Relaxed structures: R-3c AlF3(01-12) on Fd-3m C(100)

1 cell of AlF3(01-12) on 4 of C(100), with [01-1-1] along [011]; the film is strained by +5.0% and +0.7% in the plane and +0.4% along its normal. The learned potential PET-MAD placed the film on the substrate, for up to three pairs of terminations. DFT then relaxed up to 6 Å on each side of the interface, with the rest of the substrate held and the rest of the film rigid, and the same atoms of each slab alone.

The interface (12 Al, 64 C, 36 F and 8 H atoms), relaxed in r2SCAN+rVV10:
120
Lattice="5.0329 0 0 0 5.0329 0 0 0 50.4" pbc="T T F"
H 2.271 1.26 6.789
H 4.787 1.26 6.789
H 2.271 3.776 6.789
H 4.787 3.776 6.789
H 1.155 1.256 7.554
H 3.671 1.256 7.554
H 1.155 3.772 7.554
H 3.671 3.772 7.554
C 0.148 1.259 7.806
C 2.665 1.259 7.806
C 0.148 3.776 7.806
C 2.665 3.776 7.806
C 2.511 0.001 8.641
C 5.028 0.001 8.641
C 2.511 2.517 8.641
C 5.028 2.517 8.641
C 1.256 0 9.54
C 3.773 0 9.54
C 1.256 2.517 9.54
C 3.773 2.517 9.54
C 1.259 1.258 10.424
C 3.775 1.258 10.424
C 1.259 3.775 10.424
C 3.775 3.775 10.424
C 0 1.258 11.312
C 2.516 1.258 11.312
C 0 3.774 11.312
C 2.516 3.774 11.312
C 0 0 12.197
C 2.517 0 12.197
C 0 2.517 12.197
C 2.517 2.517 12.197
C 1.258 0 13.087
C 3.775 0 13.087
C 1.258 2.517 13.087
C 3.775 2.517 13.087
C 1.258 1.258 13.977
C 3.775 1.258 13.977
C 1.258 3.775 13.977
C 3.775 3.775 13.977
C 0 1.258 14.867
C 2.517 1.258 14.867
C 0 3.775 14.867
C 2.517 3.775 14.867
C 0 0 15.756
C 2.517 0 15.756
C 0 2.517 15.756
C 2.517 2.517 15.756
C 1.258 0 16.646
C 3.775 0 16.646
C 1.258 2.517 16.646
C 3.775 2.517 16.646
C 1.24 1.259 17.532
C 3.788 1.259 17.532
C 1.242 3.775 17.534
C 3.786 3.776 17.535
C 2.514 1.261 18.349
C 2.513 3.777 18.357
C 5.03 1.257 18.502
C 5.031 3.773 18.504
C 2.516 0.009 19.188
C 2.518 2.513 19.19
C 5.032 0.001 19.452
C 0.001 2.514 19.451
C 3.683 0.002 20.249
C 1.35 2.521 20.246
C 3.685 2.518 20.246
C 1.349 5.032 20.248
C 1.821 1.262 20.928
C 3.206 1.262 20.929
C 1.837 3.776 20.913
C 3.202 3.774 20.912
F 0.004 3.179 22.561
F 3.906 0.002 23.992
F 1.417 4.812 23.995
Al 0.034 3.603 24.181
Al 2.557 1.066 24.396
F 1.224 2.221 24.525
F 3.654 2.452 24.53
F 0.067 3.945 25.997
F 2.586 0.654 26.1
F 4.035 2.194 27.512
F 1.516 2.482 27.52
Al 2.634 1.086 27.827
Al 0.116 3.598 27.773
F 3.76 4.717 28.082
F 1.227 5.001 28.091
F 2.694 1.527 29.55
F 0.143 3.196 29.55
F 4.238 0.042 31
F 1.717 4.683 30.988
Al 2.786 1.103 31.285
Al 0.27 3.621 31.285
F 1.341 2.172 31.574
F 3.861 2.553 31.59
F 2.858 0.68 33.02
F 0.377 4.043 33.02
F 4.433 2.166 34.458
F 1.921 2.559 34.471
Al 2.985 1.105 34.755
Al 0.469 3.619 34.756
F 4.057 4.689 35.045
F 1.544 0.037 35.061
F 3.092 1.527 36.491
F 0.541 3.196 36.491
F 4.636 0.042 37.941
F 2.115 4.683 37.929
Al 0.664 3.615 38.193
Al 3.184 1.097 38.271
F 1.742 2.181 38.517
F 4.264 2.542 38.531
F 0.732 4.057 39.909
F 3.226 0.732 40.053
F 4.669 2.231 41.523
F 2.063 2.442 41.558
Al 0.742 3.611 41.582
Al 3.266 1.061 41.927
F 4.44 4.661 42.049
F 1.876 4.875 42.073
F 3.318 1.44 43.549

The strained slab of R-3c AlF3(01-12) alone (12 Al and 36 F atoms), relaxed in r2SCAN+rVV10:
48
Lattice="5.0329 0 0 0 5.0329 0 0 0 34.56" pbc="T T F"
F 0 3.362 6.766
F 1.43 4.953 8.239
F 3.898 0.121 8.262
Al 0.045 3.727 8.385
Al 2.568 1.181 8.711
F 1.251 2.351 8.751
F 3.677 2.555 8.775
F 0.086 4.053 10.245
F 2.583 0.749 10.386
F 4.039 2.288 11.778
F 1.526 2.579 11.791
Al 0.122 3.695 12.026
Al 2.641 1.181 12.108
F 3.761 4.807 12.346
F 1.233 0.063 12.356
F 2.703 1.619 13.818
F 0.152 3.289 13.818
F 4.247 0.135 15.268
F 1.726 4.775 15.256
Al 2.795 1.195 15.553
Al 0.279 3.714 15.553
F 1.35 2.265 15.843
F 3.87 2.646 15.859
F 2.867 0.772 17.289
F 0.386 4.136 17.289
F 4.442 2.259 18.727
F 1.93 2.651 18.739
Al 2.994 1.197 19.024
Al 0.478 3.712 19.024
F 1.553 0.129 19.329
F 4.066 4.781 19.313
F 3.101 1.619 20.759
F 0.55 3.289 20.759
F 4.645 0.135 22.21
F 2.124 4.775 22.197
Al 3.193 1.19 22.54
Al 0.673 3.707 22.462
F 1.751 2.273 22.786
F 4.273 2.634 22.8
F 0.741 4.149 24.178
F 3.235 0.824 24.322
F 4.678 2.324 25.791
F 2.072 2.534 25.827
Al 0.751 3.704 25.851
Al 3.275 1.154 26.195
F 4.449 4.753 26.318
F 1.885 4.968 26.341
F 3.327 1.532 27.817
